Relaxed surfaces of Co8Ge3As5 (Pm)

Miller indices refer to the conventional cell with roughly a = 10.4 Å, b = 3.4 Å, c = 5.8 Å, beta = 90.1°. A slab's termination, or an adsorbate's site, needn't be the most stable one. Unless it was free, the lattice is the bulk crystal's, which may come from another functional.

A (011) slab (15 As, 24 Co and 9 Ge atoms), relaxed in r2SCAN with the first 24 atoms held:
48
Lattice="6.7671 0 0 -0.0106 10.3445 0 0 0 21.9546" pbc="T T F"
As 4.505 3.511 5.842
As 1.118 4.241 5.839
As 4.492 8.748 5.79
As 1.108 9.387 5.845
Co 2.513 2.625 6.75
Co 5.882 5.155 6.763
Co 2.535 7.773 6.776
Co 5.889 10.311 6.752
Co 6.476 2.689 6.948
Co 3.083 10.258 6.928
Co 3.099 5.089 6.962
Co 6.443 7.836 6.967
Ge 1.12 1.005 7.668
Ge 4.508 1.586 7.674
Ge 1.109 6.165 7.671
As 4.494 6.754 7.652
As 2.853 3.563 8.744
As 6.232 4.176 8.742
As 2.812 8.812 8.723
As 6.23 9.359 8.744
Co 0.888 2.613 9.581
Co 4.257 5.179 9.574
Co 0.897 7.767 9.59
Co 4.263 10.323 9.582
Co 4.735 2.639 9.822
Co 1.357 5.146 9.799
Co 4.701 7.762 9.767
Co 1.335 10.309 9.826
Ge 6.194 1.072 10.649
Ge 2.815 1.528 10.647
Ge 6.195 6.238 10.645
As 2.806 6.679 10.635
As 1.149 3.604 11.735
As 4.529 9.326 11.733
As 4.542 4.211 11.78
As 1.129 8.75 11.776
Co 2.572 0.035 12.485
Co 5.955 2.564 12.495
Co 2.542 5.244 12.473
Co 5.954 7.71 12.469
Co 3.115 2.614 12.647
Co 6.53 5.194 12.648
Co 3.09 7.741 12.595
Co 6.486 10.339 12.652
Ge 4.525 0.975 13.422
Ge 1.149 1.623 13.428
Ge 4.533 6.163 13.535
As 1.145 6.769 13.636

A (011) slab (15 As, 24 Co and 9 Ge atoms), relaxed in r2SCAN with the first 24 atoms held:
48
Lattice="6.7671 0 0 -0.0106 10.3445 0 0 0 21.9546" pbc="T T F"
As 1.148 6.775 5.767
Ge 4.539 6.156 5.874
Ge 4.531 0.971 5.977
Ge 1.153 1.626 5.971
Co 3.121 2.624 6.733
Co 6.54 5.181 6.737
Co 6.494 10.33 6.734
Co 3.094 7.754 6.786
Co 2.581 0.035 6.916
Co 5.964 2.563 6.909
Co 2.55 5.244 6.927
Co 5.966 7.708 6.933
As 4.547 4.203 7.649
As 1.157 3.603 7.692
As 1.135 8.759 7.657
As 4.538 9.324 7.693
Ge 6.21 1.045 8.729
Ge 2.836 1.556 8.723
Ge 6.206 6.198 8.728
As 2.811 6.713 8.735
Co 4.764 2.631 9.582
Co 1.384 5.155 9.578
Co 4.731 7.762 9.599
Co 1.371 10.319 9.583
Co 0.928 2.606 9.808
Co 4.296 5.176 9.807
Co 0.946 7.765 9.796
Co 4.308 10.333 9.806
As 2.855 3.606 10.64
As 6.234 4.141 10.639
As 6.234 9.319 10.631
As 2.821 8.861 10.664
Ge 1.123 1.003 11.763
Ge 4.509 1.593 11.757
Ge 1.114 6.163 11.76
As 4.499 6.762 11.777
Co 3.106 5.095 12.442
Co 6.452 7.836 12.436
Co 6.481 2.69 12.455
Co 3.09 10.264 12.482
Co 2.518 2.638 12.639
Co 5.887 5.148 12.624
Co 2.539 7.787 12.609
Co 5.894 10.301 12.63
As 4.508 3.52 13.566
As 1.119 4.237 13.569
As 4.496 8.753 13.615
As 1.109 9.384 13.56

A (011) slab with H added as an adsorbate (15 As, 24 Co, 9 Ge and 1 H atoms), relaxed in r2SCAN with the first 24 atoms held:
49
Lattice="6.7671 0 0 -0.0106 10.3445 0 0 0 21.9546" pbc="T T F"
As 4.505 3.511 5.842
As 1.118 4.241 5.839
As 4.492 8.748 5.79
As 1.108 9.387 5.845
Co 2.513 2.625 6.75
Co 5.882 5.155 6.763
Co 2.535 7.773 6.776
Co 5.889 10.311 6.752
Co 6.476 2.689 6.948
Co 3.083 10.258 6.928
Co 3.099 5.089 6.962
Co 6.443 7.836 6.967
Ge 1.12 1.005 7.668
Ge 4.508 1.586 7.674
Ge 1.109 6.165 7.671
As 4.494 6.754 7.652
As 2.853 3.563 8.744
As 6.232 4.176 8.742
As 2.812 8.812 8.723
As 6.23 9.359 8.744
Co 0.888 2.613 9.581
Co 4.257 5.179 9.574
Co 0.897 7.767 9.59
Co 4.263 10.323 9.582
Co 4.743 2.633 9.824
Co 1.348 5.147 9.811
Co 4.698 7.766 9.787
Co 1.336 10.31 9.829
Ge 2.816 1.533 10.648
As 2.804 6.669 10.644
Ge 6.199 1.059 10.67
Ge 6.197 6.25 10.668
As 1.142 3.601 11.745
As 1.134 8.763 11.731
As 4.51 9.329 11.706
As 4.548 4.195 11.775
Co 2.572 0.031 12.478
Co 5.95 2.54 12.494
Co 2.552 5.236 12.484
Co 3.071 7.744 12.601
Co 5.977 7.782 12.598
Co 3.097 2.612 12.657
Co 6.54 5.218 12.667
Co 6.445 10.298 12.76
Ge 4.497 0.984 13.447
Ge 1.139 1.595 13.446
Ge 4.535 6.159 13.523
As 1.194 6.747 13.67
H 6.195 8.961 13.698

A (011) slab with H added as an adsorbate (15 As, 24 Co, 9 Ge and 1 H atoms), relaxed in r2SCAN with the first 24 atoms held:
49
Lattice="6.7671 0 0 -0.0106 10.3445 0 0 0 21.9546" pbc="T T F"
As 4.505 3.511 5.842
As 1.118 4.241 5.839
As 4.492 8.748 5.79
As 1.108 9.387 5.845
Co 2.513 2.625 6.75
Co 5.882 5.155 6.763
Co 2.535 7.773 6.776
Co 5.889 10.311 6.752
Co 6.476 2.689 6.948
Co 3.083 10.258 6.928
Co 3.099 5.089 6.962
Co 6.443 7.836 6.967
Ge 1.12 1.005 7.668
Ge 4.508 1.586 7.674
Ge 1.109 6.165 7.671
As 4.494 6.754 7.652
As 2.853 3.563 8.744
As 6.232 4.176 8.742
As 2.812 8.812 8.723
As 6.23 9.359 8.744
Co 0.888 2.613 9.581
Co 4.257 5.179 9.574
Co 0.897 7.767 9.59
Co 4.263 10.323 9.582
Co 4.731 2.637 9.827
Co 1.353 5.147 9.794
Co 4.698 7.768 9.764
Co 1.332 10.308 9.828
Ge 6.19 1.069 10.645
Ge 2.817 1.526 10.639
Ge 6.199 6.247 10.643
As 2.805 6.677 10.633
As 1.157 3.591 11.714
As 4.541 9.306 11.735
As 4.543 4.227 11.82
As 1.13 8.745 11.765
Co 2.525 5.245 12.446
Co 2.582 0.025 12.471
Co 5.959 2.564 12.488
Co 5.976 7.698 12.507
Co 3.123 2.607 12.639
Co 6.549 5.181 12.62
Co 3.081 7.741 12.615
Co 6.495 10.338 12.647
Ge 4.533 0.968 13.412
Ge 1.159 1.62 13.421
Ge 4.533 6.186 13.586
As 1.147 6.751 13.611
H 4.526 5.667 15.036

A (011) slab with S added as an adsorbate (15 As, 24 Co, 9 Ge and 1 S atoms), relaxed in r2SCAN with the first 24 atoms held:
49
Lattice="6.7671 0 0 -0.0106 10.3445 0 0 0 21.9546" pbc="T T F"
As 4.505 3.511 5.842
As 1.118 4.241 5.839
As 4.492 8.748 5.79
As 1.108 9.387 5.845
Co 2.513 2.625 6.75
Co 5.882 5.155 6.763
Co 2.535 7.773 6.776
Co 5.889 10.311 6.752
Co 6.476 2.689 6.948
Co 3.083 10.258 6.928
Co 3.099 5.089 6.962
Co 6.443 7.836 6.967
Ge 1.12 1.005 7.668
Ge 4.508 1.586 7.674
Ge 1.109 6.165 7.671
As 4.494 6.754 7.652
As 2.853 3.563 8.744
As 6.232 4.176 8.742
As 2.812 8.812 8.723
As 6.23 9.359 8.744
Co 0.888 2.613 9.581
Co 4.257 5.179 9.574
Co 0.897 7.767 9.59
Co 4.263 10.323 9.582
Co 4.741 2.633 9.819
Co 1.347 5.145 9.844
Co 4.688 7.764 9.779
Co 1.341 10.317 9.839
Ge 6.188 1.05 10.65
As 2.794 6.7 10.641
Ge 2.825 1.547 10.713
Ge 6.193 6.266 10.666
As 1.094 3.578 11.691
As 4.549 4.169 11.682
As 4.511 9.302 11.745
As 1.109 8.74 11.791
Co 2.556 0.046 12.503
Co 5.96 2.551 12.48
Co 2.484 5.17 12.464
Co 5.936 7.69 12.53
Co 6.492 5.179 12.644
Co 3.065 7.694 12.638
Co 6.462 10.336 12.674
Co 3.117 2.702 12.899
Ge 4.505 0.96 13.451
Ge 1.118 1.602 13.467
Ge 4.508 6.08 13.575
As 1.101 6.784 13.649
S 3.152 4.318 14.413

A (011) slab with S added as an adsorbate (15 As, 24 Co, 9 Ge and 1 S atoms), relaxed in r2SCAN with the first 24 atoms held:
49
Lattice="6.7671 0 0 -0.0106 10.3445 0 0 0 21.9546" pbc="T T F"
As 1.148 6.775 5.767
Ge 4.539 6.156 5.874
Ge 4.531 0.971 5.977
Ge 1.153 1.626 5.971
Co 3.121 2.624 6.733
Co 6.54 5.181 6.737
Co 6.494 10.33 6.734
Co 3.094 7.754 6.786
Co 2.581 0.035 6.916
Co 5.964 2.563 6.909
Co 2.55 5.244 6.927
Co 5.966 7.708 6.933
As 4.547 4.203 7.649
As 1.157 3.603 7.692
As 1.135 8.759 7.657
As 4.538 9.324 7.693
Ge 6.21 1.045 8.729
Ge 2.836 1.556 8.723
Ge 6.206 6.198 8.728
As 2.811 6.713 8.735
Co 4.764 2.631 9.582
Co 1.384 5.155 9.578
Co 4.731 7.762 9.599
Co 1.371 10.319 9.583
Co 0.926 2.603 9.845
Co 4.302 5.174 9.819
Co 0.941 7.768 9.806
Co 4.304 10.328 9.812
As 6.237 4.16 10.648
As 2.85 3.633 10.657
As 2.827 8.848 10.668
As 6.234 9.331 10.678
Ge 1.186 0.983 11.716
Ge 4.477 1.56 11.672
Ge 1.106 6.163 11.766
As 4.529 6.747 11.77
Co 3.105 5.106 12.448
Co 6.511 2.593 12.473
Co 6.468 7.877 12.48
Co 3.085 10.242 12.509
Co 2.566 7.765 12.609
Co 2.561 2.638 12.66
Co 5.894 5.096 12.665
Co 5.885 0.048 12.821
As 4.492 3.5 13.623
As 1.158 4.269 13.598
As 1.188 9.349 13.6
As 4.53 8.696 13.66
S 5.962 1.579 14.308
